Relaxed surfaces of CsPt4Ge4 (I4/m)

Miller indices refer to the conventional cell with roughly a = 8.9 Å, c = 4.8 Å. A slab's termination, or an adsorbate's site, needn't be the most stable one. Unless it was free, the lattice is the bulk crystal's, which may come from another functional.

A (110) slab (4 Cs, 16 Ge and 16 Pt atoms), relaxed in RPBE:
36
Lattice="6.8471 0 0 3.521 8.9461 0 0 0 29.2158" pbc="T T F"
Cs 3.801 8.547 7.952
Pt 2.222 3.367 9.503
Pt 7.374 7.836 9.486
Ge 3.179 1.176 9.849
Ge 8.22 5.605 9.862
Pt 5.15 1.904 11.338
Pt 3.457 6.378 11.335
Ge 7.584 2.813 11.403
Pt 6.111 4.818 11.447
Ge 5.904 7.29 11.441
Pt 0.915 0.34 11.484
Ge 3.687 3.914 11.543
Ge 8.851 8.377 11.582
Ge 2.965 1.1 12.87
Ge 8.141 5.571 12.87
Pt 2.275 3.391 13.64
Pt 7.444 7.855 13.665
Cs 6.02 2.268 14.602
Cs 4.348 6.678 14.614
Pt 2.924 1.091 15.551
Pt 8.093 5.555 15.576
Ge 2.227 3.375 16.345
Ge 7.403 7.846 16.346
Ge 1.517 0.569 17.634
Ge 6.681 5.032 17.672
Pt 9.453 8.607 17.732
Ge 4.464 1.656 17.775
Pt 4.257 4.128 17.769
Ge 2.784 6.133 17.813
Pt 6.912 2.568 17.88
Pt 5.218 7.042 17.878
Ge 2.148 3.341 19.354
Ge 7.189 7.77 19.367
Pt 2.994 1.11 19.73
Pt 8.146 5.579 19.712
Cs 6.567 0.399 21.264

A (110) slab with H added as an adsorbate (4 Cs, 16 Ge, 1 H and 16 Pt atoms), relaxed in RPBE with the first 23 atoms held:
37
Lattice="6.8471 0 0 -3.3261 8.9461 0 0 0 29.2158" pbc="T T F"
Cs -3.046 8.547 6.702
Pt 0.527 7.836 8.236
Pt 2.222 3.367 8.253
Ge 3.179 1.176 8.599
Ge 1.373 5.605 8.612
Pt 5.15 1.904 10.088
Pt 3.457 6.378 10.085
Pt 0.915 0.34 10.234
Ge 0.737 2.813 10.153
Pt -0.736 4.818 10.197
Ge -0.943 7.29 10.191
Ge 3.687 3.914 10.293
Ge 2.004 8.377 10.332
Ge 2.965 1.1 11.62
Ge 1.294 5.571 11.62
Pt 2.275 3.391 12.39
Pt 0.597 7.855 12.415
Cs -0.827 2.268 13.352
Cs 4.348 6.678 13.364
Pt 2.924 1.091 14.301
Pt 1.246 5.555 14.326
Ge 2.227 3.375 15.095
Ge 0.556 7.846 15.096
Ge -0.186 5.019 16.405
Ge 1.576 0.601 16.461
Pt 4.248 4.111 16.534
Ge 2.812 6.142 16.55
Pt 2.609 8.612 16.517
Ge 4.386 1.621 16.589
Pt 0.032 2.55 16.636
Pt -1.612 7.061 16.625
Ge 2.133 3.312 18.036
Ge 0.414 7.817 18.036
Pt 1.291 5.571 18.421
Pt 2.988 1.11 18.678
Cs 6.444 0.791 20.172
H 2.939 1.093 20.338

A (110) slab (4 Cs, 16 Ge and 16 Pt atoms), relaxed in RPBE with the first 23 atoms held:
36
Lattice="6.8471 0 0 -3.3261 8.9461 0 0 0 29.2158" pbc="T T F"
Cs -3.046 8.547 6.702
Pt 0.527 7.836 8.236
Pt 2.222 3.367 8.253
Ge 3.179 1.176 8.599
Ge 1.373 5.605 8.612
Pt 5.15 1.904 10.088
Pt 3.457 6.378 10.085
Pt 0.915 0.34 10.234
Ge 0.737 2.813 10.153
Pt -0.736 4.818 10.197
Ge -0.943 7.29 10.191
Ge 3.687 3.914 10.293
Ge 2.004 8.377 10.332
Ge 2.965 1.1 11.62
Ge 1.294 5.571 11.62
Pt 2.275 3.391 12.39
Pt 0.597 7.855 12.415
Cs -0.827 2.268 13.352
Cs 4.348 6.678 13.364
Pt 2.924 1.091 14.301
Pt 1.246 5.555 14.326
Ge 2.227 3.375 15.095
Ge 0.556 7.846 15.096
Ge 1.514 0.567 16.379
Ge -0.167 5.032 16.423
Ge 4.466 1.655 16.522
Pt 4.256 4.125 16.522
Pt 2.605 8.604 16.482
Pt 0.065 2.568 16.635
Ge 2.787 6.131 16.56
Pt -1.628 7.043 16.632
Ge 2.145 3.338 18.1
Ge 0.348 7.771 18.108
Pt 2.997 1.109 18.479
Pt 1.304 5.58 18.463
Cs 6.574 0.381 20.011

A (100) slab with H added as an adsorbate (4 Cs, 16 Ge, 1 H and 16 Pt atoms), relaxed in RPBE with the first 21 atoms held:
37
Lattice="9.0763 0 0 0 9.5444 0 0 0 25.4563" pbc="T T F"
Cs 9.026 0 6.601
Ge 3.522 2.389 8.067
Ge 3.522 7.156 8.067
Ge 5.448 0 8.317
Ge 5.478 4.772 8.301
Pt 6.155 2.382 8.558
Pt 6.155 7.162 8.558
Pt 2.945 0 8.676
Pt 2.959 4.772 8.661
Pt 1.521 2.383 9.832
Pt 1.521 7.161 9.832
Pt 7.449 4.772 9.949
Pt 7.423 0 9.951
Ge 8.073 2.39 10.334
Ge 8.073 7.155 10.334
Ge 1.149 0 10.488
Ge 1.142 4.772 10.461
Cs 4.538 2.451 11.478
Cs 4.538 7.093 11.478
Ge 7.928 0 12.469
Ge 7.934 4.772 12.495
Ge 0.95 2.389 12.636
Ge 0.957 7.154 12.625
Pt 1.594 4.778 13.005
Pt 1.611 9.54 13.009
Pt 7.517 2.384 13.141
Pt 7.529 7.161 13.146
Pt 6.065 0.037 14.167
Pt 6.057 4.74 14.192
Pt 2.822 2.381 14.378
Pt 2.929 7.162 14.365
Ge 3.607 0.028 14.593
Ge 3.587 4.745 14.601
Ge 5.523 7.154 14.912
Ge 5.649 2.391 15.098
Cs 9.008 9.084 16.354
H 5.796 7.179 16.474

A (100) slab with H added as an adsorbate (4 Cs, 16 Ge, 1 H and 16 Pt atoms), relaxed in RPBE with the first 21 atoms held:
37
Lattice="9.0763 0 0 0 9.5444 0 0 0 25.4563" pbc="T T F"
Cs 9.026 0 6.601
Ge 3.522 2.389 8.067
Ge 3.522 7.156 8.067
Ge 5.448 0 8.317
Ge 5.478 4.772 8.301
Pt 6.155 2.382 8.558
Pt 6.155 7.162 8.558
Pt 2.945 0 8.676
Pt 2.959 4.772 8.661
Pt 1.521 2.383 9.832
Pt 1.521 7.161 9.832
Pt 7.449 4.772 9.949
Pt 7.423 0 9.951
Ge 8.073 2.39 10.334
Ge 8.073 7.155 10.334
Ge 1.149 0 10.488
Ge 1.142 4.772 10.461
Cs 4.538 2.451 11.478
Cs 4.538 7.093 11.478
Ge 7.928 0 12.469
Ge 7.934 4.772 12.495
Ge 1.014 7.152 12.589
Ge 0.992 2.383 12.669
Pt 1.626 4.764 12.988
Pt 1.659 9.541 12.983
Pt 7.638 7.16 13.132
Pt 7.536 2.385 13.164
Pt 6.111 9.472 14.249
Pt 6.078 4.831 14.251
Pt 2.953 2.387 14.436
Ge 3.611 4.838 14.548
Ge 3.652 9.503 14.541
Pt 2.673 7.198 14.61
Ge 5.529 2.384 14.899
Ge 6.107 7.144 15.186
H 2.954 7.06 16.186
Cs 0.128 0.159 16.411

A (100) slab (4 Cs, 16 Ge and 16 Pt atoms), relaxed in RPBE with the first 21 atoms held:
36
Lattice="9.0763 0 0 0 9.5444 0 0 0 25.4563" pbc="T T F"
Cs 9.026 0 6.601
Ge 3.522 2.389 8.067
Ge 3.522 7.156 8.067
Ge 5.448 0 8.317
Ge 5.478 4.772 8.301
Pt 6.155 2.382 8.558
Pt 6.155 7.162 8.558
Pt 2.945 0 8.676
Pt 2.959 4.772 8.661
Pt 1.521 2.383 9.832
Pt 1.521 7.161 9.832
Pt 7.449 4.772 9.949
Pt 7.423 0 9.951
Ge 8.073 2.39 10.334
Ge 8.073 7.155 10.334
Ge 1.149 0 10.488
Ge 1.142 4.772 10.461
Cs 4.538 2.451 11.478
Cs 4.538 7.093 11.478
Ge 7.928 0 12.469
Ge 7.934 4.772 12.495
Ge 0.999 2.389 12.633
Ge 0.998 7.155 12.633
Pt 1.663 0 13.007
Pt 1.636 4.772 13.005
Pt 7.554 2.383 13.138
Pt 7.554 7.162 13.139
Pt 6.127 0.002 14.261
Pt 6.114 4.775 14.273
Pt 2.91 2.382 14.395
Pt 2.909 7.162 14.395
Ge 3.632 -0.001 14.642
Ge 3.606 4.771 14.641
Ge 5.548 2.391 14.888
Ge 5.55 7.158 14.896
Cs 0.048 9.517 16.351
